Relaxed structures from a DFT study of a neutral Zn atom on Ga's site in clean GaAs(110)

They can include metastable forms and reference structures, such as a clean host or a free molecule. Learned potentials proposed many of the starting structures, and made any amorphous part.

A slab (As54Ga53H12Zn, net moment 1 μB), relaxed in r2SCAN+rVV10 with the first 24 atoms held:
120
Lattice="11.9806 0 0 0 11.2954 0 0 0 30" pbc="T T F"
H 0 0.529 6.033
H 3.994 0.529 6.033
H 7.987 0.529 6.033
H 1.997 3.73 6
H 5.99 3.73 6
H 9.984 3.73 6
H 0 6.176 6.033
H 3.994 6.176 6.033
H 7.987 6.176 6.033
H 1.997 9.378 6
H 5.99 9.378 6
H 9.984 9.378 6
As 0 1.412 7.282
As 3.994 1.412 7.282
As 7.987 1.412 7.282
Ga 1.997 2.824 7.282
Ga 5.99 2.824 7.282
Ga 9.984 2.824 7.282
As 0 7.06 7.282
As 3.994 7.06 7.282
As 7.987 7.06 7.282
Ga 1.997 8.472 7.282
Ga 5.99 8.472 7.282
Ga 9.984 8.472 7.282
Ga 0.001 5.566 9.231
Ga 3.993 5.566 9.232
Ga 7.987 5.566 9.232
Ga 0 11.214 9.232
Ga 3.994 11.214 9.233
Ga 7.987 11.213 9.23
As 1.997 4.154 9.301
As 5.99 4.155 9.3
As 9.984 4.155 9.299
As 1.997 9.803 9.3
As 5.99 9.802 9.301
As 9.984 9.802 9.3
As 0 1.325 11.244
As 3.994 1.325 11.246
As 7.987 1.325 11.241
As 0.001 6.973 11.243
As 3.993 6.972 11.243
As 7.987 6.973 11.244
Ga 1.997 2.737 11.282
Ga 5.99 2.737 11.28
Ga 9.984 2.737 11.279
Ga 1.997 8.385 11.279
Ga 5.99 8.384 11.281
Ga 9.984 8.384 11.28
Ga 0.002 5.564 13.248
Ga 3.993 5.563 13.25
Ga 7.987 11.21 13.244
As 1.997 4.151 13.268
As 5.99 4.152 13.266
As 9.984 4.153 13.263
Ga 7.986 5.564 13.251
As 1.997 9.801 13.264
As 5.989 9.799 13.268
As 9.984 9.799 13.266
Ga 0 11.212 13.251
Ga 3.994 11.213 13.254
As 7.986 1.325 15.245
As 0 1.325 15.256
As 3.994 1.324 15.261
Ga 1.998 2.738 15.261
Ga 5.989 2.737 15.256
Ga 9.983 2.736 15.25
As 0.002 6.974 15.251
As 3.993 6.973 15.253
As 7.986 6.974 15.256
Ga 1.998 8.387 15.253
Ga 5.989 8.385 15.259
Ga 9.985 8.383 15.255
As 1.998 4.155 17.249
As 5.988 4.155 17.243
As 9.981 4.16 17.233
As 2.001 9.806 17.239
As 5.989 9.801 17.248
As 9.985 9.801 17.242
Ga 7.987 11.212 17.25
Ga 0.002 5.566 17.258
Ga 3.994 5.57 17.264
Ga 7.981 5.57 17.267
Ga 0.001 11.215 17.265
Ga 3.997 11.223 17.28
As 7.982 1.334 19.241
Ga 2.005 2.74 19.238
Ga 9.989 2.738 19.211
Ga 5.983 2.759 19.246
Ga 1.993 8.386 19.218
Ga 5.984 8.393 19.241
Ga 9.981 8.383 19.226
As 0.004 1.318 19.275
As 3.998 1.316 19.296
As 0.001 6.963 19.265
As 3.992 6.961 19.276
As 7.982 6.964 19.28
As 9.998 4.198 21.197
As 1.993 9.812 21.213
As 5.975 9.838 21.242
As 9.977 9.819 21.229
As 2.011 4.154 21.252
As 6.009 4.151 21.252
Ga 0.028 5.597 21.328
Ga 4.015 5.579 21.338
Ga 7.973 5.589 21.345
Ga 7.983 11.245 21.287
Ga 11.978 11.23 21.33
Ga 3.968 11.262 21.385
Ga 1.99 2.314 22.833
Ga 10.084 2.373 22.765
Ga 1.999 7.99 22.795
Ga 5.991 7.994 22.801
Ga 9.982 7.983 22.799
Zn 5.699 2.396 22.857
As 7.937 1.433 23.231
As 11.974 1.132 23.5
As 0.002 6.806 23.479
As 3.995 6.81 23.48
As 7.987 6.81 23.491
As 3.889 1.071 23.57

A slab (As54Ga53H12Zn, net moment 0.7 μB), relaxed in r2SCAN+rVV10 with the first 24 atoms held:
120
Lattice="11.9806 0 0 0 11.2954 0 0 0 30" pbc="T T F"
H 0 0.529 6.033
H 3.994 0.529 6.033
H 7.987 0.529 6.033
H 1.997 3.73 6
H 5.99 3.73 6
H 9.984 3.73 6
H 0 6.176 6.033
H 3.994 6.176 6.033
H 7.987 6.176 6.033
H 1.997 9.378 6
H 5.99 9.378 6
H 9.984 9.378 6
As 0 1.412 7.282
As 3.994 1.412 7.282
As 7.987 1.412 7.282
Ga 1.997 2.824 7.282
Ga 5.99 2.824 7.282
Ga 9.984 2.824 7.282
As 0 7.06 7.282
As 3.994 7.06 7.282
As 7.987 7.06 7.282
Ga 1.997 8.472 7.282
Ga 5.99 8.472 7.282
Ga 9.984 8.472 7.282
Ga 0 5.567 9.233
Ga 3.993 5.567 9.233
Ga 7.987 5.567 9.233
Ga 0 11.215 9.233
Ga 3.993 11.215 9.233
Ga 7.987 11.215 9.233
As 1.997 4.155 9.299
As 5.99 4.155 9.299
As 9.984 4.155 9.299
As 1.997 9.802 9.3
As 5.99 9.802 9.3
As 9.984 9.803 9.299
As 0 1.327 11.243
As 3.993 1.326 11.243
As 7.987 1.327 11.243
As 0 6.975 11.243
As 3.993 6.975 11.243
As 7.987 6.975 11.243
Ga 1.997 2.74 11.281
Ga 5.99 2.74 11.281
Ga 9.984 2.74 11.282
Ga 1.996 8.388 11.284
Ga 5.99 8.388 11.285
Ga 9.984 8.388 11.283
As 1.997 4.156 13.263
As 5.99 4.156 13.263
As 9.984 4.156 13.265
Ga 0 5.57 13.254
Ga 3.993 5.57 13.253
Ga 7.987 5.57 13.254
As 1.997 9.803 13.269
As 5.99 9.803 13.268
As 9.984 9.804 13.265
Ga 0.001 11.218 13.254
Ga 3.993 11.218 13.256
Ga 7.986 11.218 13.254
As 0.001 1.329 15.255
As 3.993 1.328 15.257
As 7.986 1.329 15.255
Ga 1.999 2.745 15.259
Ga 5.987 2.745 15.259
Ga 9.983 2.743 15.259
As 0 6.981 15.253
As 3.993 6.981 15.252
As 7.986 6.981 15.253
Ga 1.998 8.398 15.271
Ga 5.988 8.398 15.271
Ga 9.983 8.395 15.262
As 1.996 4.167 17.236
As 5.99 4.167 17.236
As 9.983 4.162 17.241
As 9.983 9.811 17.243
Ga -0.001 5.579 17.27
Ga 3.993 5.583 17.272
Ga 7.986 5.579 17.269
As 2.003 9.815 17.253
As 5.983 9.815 17.253
Ga 0.004 11.225 17.276
Ga 7.982 11.225 17.276
Ga 3.993 11.252 17.303
Ga 2.016 2.741 19.222
Ga 5.969 2.741 19.221
Ga 9.983 2.74 19.229
Ga 9.983 8.391 19.233
As 0.005 1.323 19.278
As 3.993 1.316 19.314
As 7.98 1.323 19.278
As 0.006 6.975 19.271
As 3.993 6.984 19.27
As 7.98 6.975 19.27
Ga 1.997 8.423 19.269
Ga 5.988 8.423 19.268
As 1.999 4.173 21.214
As 5.986 4.174 21.214
As 9.983 4.179 21.218
As 9.983 9.827 21.219
As 2.039 9.866 21.24
As 5.947 9.866 21.239
Ga 0.004 5.596 21.336
Ga 3.992 5.602 21.332
Ga 7.981 5.597 21.336
Ga 0.015 11.222 21.343
Ga 7.97 11.223 21.343
Zn 3.992 0.037 21.451
Ga 9.982 2.34 22.792
Ga 2.027 2.363 22.832
Ga 5.956 2.363 22.832
Ga 1.984 8.016 22.773
Ga 5.998 8.017 22.773
Ga 9.982 7.991 22.791
As 0.004 1.177 23.464
As 7.979 1.177 23.464
As 0 6.815 23.474
As 3.992 6.838 23.454
As 7.984 6.816 23.474
As 3.992 1.253 23.605

A slab (As54Ga53H12Zn, net moment 0.6 μB), relaxed in r2SCAN+rVV10 with the first 24 atoms held:
120
Lattice="11.9806 0 0 0 11.2954 0 0 0 30" pbc="T T F"
H 0 0.529 6.033
H 3.994 0.529 6.033
H 7.987 0.529 6.033
H 1.997 3.73 6
H 5.99 3.73 6
H 9.984 3.73 6
H 0 6.176 6.033
H 3.994 6.176 6.033
H 7.987 6.176 6.033
H 1.997 9.378 6
H 5.99 9.378 6
H 9.984 9.378 6
As 0 1.412 7.282
As 3.994 1.412 7.282
As 7.987 1.412 7.282
Ga 1.997 2.824 7.282
Ga 5.99 2.824 7.282
Ga 9.984 2.824 7.282
As 0 7.06 7.282
As 3.994 7.06 7.282
As 7.987 7.06 7.282
Ga 1.997 8.472 7.282
Ga 5.99 8.472 7.282
Ga 9.984 8.472 7.282
Ga 0 5.568 9.233
Ga 3.993 5.568 9.233
Ga 7.987 5.568 9.233
Ga 0 11.216 9.234
Ga 3.993 11.215 9.234
Ga 7.987 11.215 9.234
As 1.997 4.155 9.3
As 5.99 4.155 9.298
As 9.984 4.155 9.3
As 1.996 9.803 9.299
As 5.99 9.803 9.299
As 9.984 9.803 9.299
As 0 1.329 11.243
As 3.994 1.326 11.244
As 7.986 1.326 11.244
As 0 6.974 11.244
As 3.993 6.975 11.244
As 7.987 6.975 11.244
Ga 1.998 2.741 11.284
Ga 5.99 2.741 11.281
Ga 9.981 2.741 11.284
Ga 1.996 8.389 11.283
Ga 5.99 8.389 11.284
Ga 9.983 8.389 11.282
As 1.999 4.154 13.268
As 5.99 4.154 13.262
As 9.981 4.154 13.268
Ga -0.001 5.565 13.252
Ga 3.995 5.571 13.256
Ga 7.984 5.571 13.256
As 1.996 9.806 13.265
As 5.99 9.805 13.267
As 9.983 9.806 13.264
Ga -0.001 11.22 13.255
Ga 3.994 11.223 13.261
Ga 7.985 11.223 13.261
As -0.001 1.333 15.255
As 4 1.333 15.261
As 7.979 1.333 15.261
Ga 2.002 2.744 15.267
Ga 9.976 2.744 15.266
Ga 5.989 2.772 15.28
As -0.001 6.971 15.252
As 3.992 6.982 15.255
As 7.987 6.983 15.255
Ga 1.992 8.39 15.256
Ga 5.989 8.397 15.266
Ga 9.986 8.39 15.256
As 2.004 4.165 17.247
As 9.974 4.165 17.247
As 1.994 9.808 17.235
As 5.989 9.821 17.243
As 9.984 9.808 17.235
As 5.99 4.15 17.268
Ga 4.017 5.569 17.267
Ga 7.961 5.57 17.267
Ga 11.979 5.567 17.269
Ga 3.983 11.237 17.293
Ga 7.993 11.237 17.292
Ga 11.979 11.226 17.272
Ga 2.014 2.733 19.232
Ga 9.961 2.734 19.231
Ga 1.997 8.397 19.227
Ga 5.988 8.404 19.23
Ga 9.978 8.397 19.226
As 4.009 1.343 19.268
As 7.968 1.343 19.268
As 11.979 1.339 19.268
Zn 5.987 2.761 19.257
As 3.994 6.972 19.276
As 7.983 6.972 19.276
As 11.979 6.972 19.269
As 2.003 4.194 21.22
As 5.988 4.213 21.218
As 9.972 4.195 21.22
As 1.991 9.831 21.219
As 9.984 9.832 21.219
As 5.987 9.852 21.216
Ga 11.978 5.602 21.337
Ga 3.979 11.271 21.308
Ga 7.995 11.272 21.309
Ga 11.977 11.256 21.324
Ga 4.006 5.618 21.366
Ga 7.969 5.618 21.366
Ga 1.997 2.361 22.793
Ga 5.986 2.405 22.781
Ga 9.976 2.361 22.793
Ga 1.988 8.017 22.808
Ga 5.986 8.035 22.806
Ga 9.984 8.017 22.808
As 4 1.188 23.456
As 7.974 1.189 23.456
As 11.977 1.18 23.466
As 11.977 6.824 23.479
As 3.988 6.86 23.499
As 7.986 6.861 23.499

A slab (As54Ga53H12Zn, net moment 0.1 μB), relaxed in r2SCAN+rVV10 with the first 24 atoms held:
120
Lattice="11.9806 0 0 0 11.2954 0 0 0 30" pbc="T T F"
H 0 0.529 6.033
H 3.994 0.529 6.033
H 7.987 0.529 6.033
H 1.997 3.73 6
H 5.99 3.73 6
H 9.984 3.73 6
H 0 6.176 6.033
H 3.994 6.176 6.033
H 7.987 6.176 6.033
H 1.997 9.378 6
H 5.99 9.378 6
H 9.984 9.378 6
As 0 1.412 7.282
As 3.994 1.412 7.282
As 7.987 1.412 7.282
Ga 1.997 2.824 7.282
Ga 5.99 2.824 7.282
Ga 9.984 2.824 7.282
As 0 7.06 7.282
As 3.994 7.06 7.282
As 7.987 7.06 7.282
Ga 1.997 8.472 7.282
Ga 5.99 8.472 7.282
Ga 9.984 8.472 7.282
Ga -0.001 5.568 9.234
Ga 3.993 5.569 9.234
Ga 7.987 5.568 9.234
Ga 0.001 11.215 9.234
Ga 3.993 11.215 9.23
Ga 7.985 11.215 9.234
As 1.996 4.155 9.299
As 5.991 4.156 9.299
As 9.984 4.154 9.3
As 1.997 9.801 9.3
As 5.99 9.801 9.3
As 9.984 9.804 9.299
As 0.002 1.324 11.245
As 3.993 1.325 11.236
As 7.984 1.324 11.245
As -0.001 6.977 11.243
As 3.993 6.976 11.244
As 7.987 6.977 11.243
Ga 1.998 2.741 11.283
Ga 5.987 2.742 11.284
Ga 9.983 2.734 11.281
Ga 1.996 8.393 11.29
Ga 5.988 8.393 11.29
Ga 9.983 8.392 11.284
Ga 7.989 5.567 13.249
Ga 11.975 5.566 13.25
As 9.983 4.147 13.265
As 1.994 4.159 13.265
As 5.991 4.16 13.264
Ga 3.991 5.574 13.257
As 2.002 9.804 13.273
As 5.982 9.804 13.273
As 9.983 9.804 13.269
Ga 0.004 11.216 13.259
Ga 3.991 11.244 13.266
Ga 7.979 11.215 13.259
As 7.986 6.971 15.249
As 11.977 6.97 15.249
As 0.007 1.329 15.26
As 3.992 1.317 15.268
As 7.977 1.329 15.259
Ga 2.018 2.735 15.253
Ga 5.963 2.735 15.251
Ga 9.981 2.732 15.26
As 3.991 6.987 15.254
Ga 1.984 8.401 15.283
Ga 5.996 8.402 15.282
Ga 9.981 8.389 15.264
As 1.998 4.157 17.242
As 5.983 4.157 17.241
As 9.981 4.161 17.24
As 2.015 9.823 17.237
As 5.967 9.823 17.237
As 9.981 9.815 17.239
Ga 0 5.573 17.268
Ga 3.99 5.582 17.265
Ga 7.977 5.573 17.268
Ga 0.015 11.2 17.267
Zn 3.988 11.233 17.275
Ga 7.964 11.201 17.266
Ga 2.017 2.749 19.244
Ga 5.959 2.749 19.243
Ga 9.978 2.745 19.227
Ga 1.984 8.413 19.205
Ga 5.99 8.413 19.206
Ga 9.978 8.396 19.221
As 0.005 1.333 19.261
As 3.989 1.322 19.26
As 7.974 1.333 19.261
As 3.988 6.985 19.268
As 7.982 6.972 19.275
As 11.976 6.971 19.276
As 1.988 4.197 21.234
As 5.987 4.197 21.234
As 9.978 4.183 21.227
As 2.001 9.849 21.212
As 5.974 9.849 21.212
As 9.978 9.843 21.214
Ga 3.987 0.007 21.332
Ga 3.987 5.619 21.335
Ga 7.984 5.612 21.345
Ga 11.97 5.611 21.345
Ga 7.975 11.262 21.324
Ga 11.979 11.262 21.325
Ga 1.995 2.368 22.812
Ga 5.977 2.368 22.812
Ga 9.976 2.353 22.803
Ga 1.989 8.025 22.79
Ga 5.983 8.026 22.79
Ga 9.977 8.023 22.797
As 3.986 1.185 23.508
As 7.976 1.175 23.476
As 11.977 1.176 23.476
As 3.987 6.845 23.476
As 7.98 6.845 23.48
As 11.974 6.844 23.48

A slab (As54Ga53H12Zn), relaxed in r2SCAN+rVV10 with the first 24 atoms held:
120
Lattice="11.9806 0 0 0 11.2954 0 0 0 30" pbc="T T F"
H 0 0.529 6.033
H 3.994 0.529 6.033
H 7.987 0.529 6.033
H 1.997 3.73 6
H 5.99 3.73 6
H 9.984 3.73 6
H 0 6.176 6.033
H 3.994 6.176 6.033
H 7.987 6.176 6.033
H 1.997 9.378 6
H 5.99 9.378 6
H 9.984 9.378 6
As 0 1.412 7.282
As 3.994 1.412 7.282
As 7.987 1.412 7.282
Ga 1.997 2.824 7.282
Ga 5.99 2.824 7.282
Ga 9.984 2.824 7.282
As 0 7.06 7.282
As 3.994 7.06 7.282
As 7.987 7.06 7.282
Ga 1.997 8.472 7.282
Ga 5.99 8.472 7.282
Ga 9.984 8.472 7.282
Ga 3.992 5.571 9.236
Ga 7.988 5.566 9.23
Ga 11.976 5.566 9.23
Ga 0.005 11.213 9.235
Ga 3.992 11.237 9.244
Ga 7.979 11.213 9.235
As 9.984 4.149 9.301
As 1.993 4.159 9.298
As 5.993 4.16 9.297
As 2.002 9.8 9.302
As 5.984 9.8 9.302
As 9.983 9.803 9.301
As 0.008 1.325 11.247
As 7.978 1.326 11.247
As 3.991 6.984 11.242
As 7.987 6.969 11.24
As 11.978 6.969 11.239
As 3.994 1.312 11.253
Ga 2.019 2.73 11.271
Ga 5.963 2.732 11.27
Ga 9.981 2.727 11.28
Ga 1.984 8.4 11.301
Ga 5.995 8.4 11.301
Ga 9.981 8.386 11.284
Ga 0 5.565 13.249
Ga 3.989 5.574 13.246
Ga 7.977 5.566 13.249
Ga 0.016 11.193 13.248
Ga 7.963 11.194 13.247
As 1.999 4.149 13.263
As 5.983 4.149 13.263
As 9.981 4.152 13.262
As 2.016 9.816 13.26
As 5.968 9.817 13.26
As 9.981 9.809 13.262
Zn 3.988 11.229 13.252
As 0.005 1.336 15.242
As 3.99 1.325 15.238
As 7.973 1.336 15.242
As 3.988 6.992 15.246
Ga 1.981 8.408 15.229
Ga 5.989 8.41 15.231
Ga 9.977 8.395 15.249
Ga 2.016 2.743 15.268
Ga 5.958 2.744 15.268
Ga 9.978 2.737 15.252
As 7.982 6.978 15.253
As 11.974 6.976 15.253
As 1.988 4.179 17.243
As 5.987 4.179 17.243
As 9.977 4.166 17.238
As 1.998 9.822 17.229
As 5.976 9.823 17.23
As 9.978 9.821 17.234
Ga 3.986 5.593 17.257
Ga 7.982 5.587 17.267
Ga 11.969 5.586 17.268
Ga 7.974 11.233 17.253
Ga 11.979 11.234 17.254
Ga 3.985 11.265 17.253
Ga 1.991 2.764 19.228
Ga 5.978 2.764 19.227
Ga 9.974 2.757 19.226
Ga 1.989 8.417 19.219
Ga 5.98 8.416 19.219
Ga 9.975 8.414 19.224
As 3.986 1.336 19.284
As 7.976 1.336 19.267
As 11.975 1.336 19.267
As 3.986 6.989 19.269
As 7.98 6.99 19.272
As 11.972 6.99 19.272
As 1.987 4.198 21.23
As 5.982 4.198 21.23
As 9.975 4.197 21.225
As 1.989 9.846 21.226
As 5.98 9.846 21.226
As 9.975 9.848 21.226
Ga 3.984 5.621 21.333
Ga 7.978 5.621 21.336
Ga 11.971 5.621 21.335
Ga 3.984 11.27 21.346
Ga 7.976 11.268 21.333
Ga 11.972 11.268 21.333
Ga 1.988 2.371 22.808
Ga 5.979 2.371 22.807
Ga 9.974 2.369 22.802
Ga 1.986 8.017 22.802
Ga 5.981 8.017 22.802
Ga 9.974 8.019 22.802
As 3.984 1.189 23.496
As 7.977 1.186 23.482
As 11.971 1.187 23.483
As 3.984 6.835 23.483
As 7.978 6.835 23.485
As 11.97 6.835 23.484
